Relaxed crystal structures

Pd2S3 (Pmmn), relaxed in vdW-DF-cx:
{"group": "Pmmn", "origin": 2, "cell": {"a": 5.708, "b": 5.772, "c": 6.367}, "sites": [["Pd", "4c", 0, 0, 0], ["S", "2a", 0.25, 0.25, 0.2014], ["S", "4e", 0.25, 0.068, 0.7176]]}

ZrSe3 (P21/m), relaxed in vdW-DF-cx:
{"group": "P2_1/m", "cell": {"a": 5.378, "b": 3.725, "c": 9.383, "beta": 97.34}, "sites": [["Zr", "2e", 0.215, 0.25, 0.3407], ["Se", "2e", 0.0511, 0.25, 0.8282], ["Se", "2e", 0.6074, 0.25, 0.8368], ["Se", "2e", 0.737, 0.25, 0.4438]]}

TiS3 (P21/m), relaxed in vdW-DF-cx:
{"group": "P2_1/m", "cell": {"a": 4.937, "b": 3.374, "c": 8.732, "beta": 97.35}, "sites": [["Ti", "2e", 0.2154, 0.25, 0.3459], ["S", "2e", 0.0344, 0.25, 0.824], ["S", "2e", 0.6188, 0.25, 0.8284], ["S", "2e", 0.7379, 0.25, 0.4484]]}

SnS (Pnma), relaxed in vdW-DF-cx:
{"group": "Pnma", "cell": {"a": 11.156, "b": 4, "c": 4.245}, "sites": [["Sn", "4c", 0.1189, 0.25, 0.1086], ["S", "4c", 0.3532, 0.25, 0.0247]]}

WSe2 (P63/mmc), relaxed in vdW-DF-cx:
{"group": "P6_3/mmc", "cell": {"a": 3.281, "c": 12.99}, "sites": [["W", "2c", "1/3", "2/3", 0.25], ["Se", "4f", "1/3", "2/3", 0.6203]]}

ScSe3 (Cmcm), relaxed in vdW-DF-cx:
{"group": "Cmcm", "cell": {"a": 3.791, "b": 23.073, "c": 3.794}, "sites": [["Sc", "4c", 0, 0.1712, 0.25], ["Se", "4c", 0, 0.2932, 0.25], ["Se", "4c", 0, 0.5744, 0.25], ["Se", "4c", 0, 0.9258, 0.25]]}

ScSe3 (P21/m), relaxed in vdW-DF-cx:
{"group": "P2_1/m", "cell": {"a": 5.385, "b": 3.55, "c": 9.552, "beta": 97.84}, "sites": [["Sc", "2e", 0.2152, 0.25, 0.3487], ["Se", "2e", 0.0694, 0.25, 0.8207], ["Se", "2e", 0.6508, 0.25, 0.863], ["Se", "2e", 0.729, 0.25, 0.4373]]}

ScSe2Br (P21/m), relaxed in vdW-DF-cx:
{"group": "P2_1/m", "cell": {"a": 5.531, "b": 3.755, "c": 9.49, "beta": 97.42}, "sites": [["Sc", "2e", 0.2161, 0.25, 0.3276], ["Se", "2e", 0.0422, 0.25, 0.8269], ["Se", "2e", 0.6145, 0.25, 0.8389], ["Br", "2e", 0.7377, 0.25, 0.4501]]}
